Relaxed point defects in Al4TiCu (P4/nmm)

Each is one defect in a periodic cell, named by the atoms that it adds and removes. Nearby atoms may have rearranged, and its site needn't be the most stable one. Unless it was free, the lattice is the bulk crystal's, which may come from another functional.

One interstitial H atom (Al16Cu4HTi4), relaxed in r2SCAN with the lattice free:
25
Lattice="-3.9236 -3.9236 0 -7.8471 0 0 19.6179 0 -11.5263" pbc="T T T"
H 15.673 -1.962 -11.205
Al 9.788 -0.001 -9.514
Al 13.712 -0.001 -9.514
Ti 7.826 -1.962 -9.413
Ti 11.75 -1.962 -9.425
Al 3.903 -3.921 -7.431
Al 5.862 -1.962 -7.431
Al 9.791 -1.962 -7.431
Al 11.75 -0.003 -7.431
Cu 3.903 -1.962 -5.836
Cu 7.826 -1.962 -5.839
Cu 1.941 -0.001 -5.741
Cu 5.864 -0.001 -5.741
Al -0.021 -3.922 -4.151
Al -1.981 -1.962 -4.151
Al 1.939 -1.962 -4.151
Al -0.021 -0.003 -4.151
Ti -1.983 -0.001 -2.157
Ti 1.941 -0.001 -2.157
Al -3.945 -1.962 -2.14
Al -0.021 -1.962 -2.119
Al -7.868 -3.884 -0.056
Al -5.946 -1.962 -0.056
Al -1.943 -1.962 -0.056
Al -0.021 -0.041 -0.056
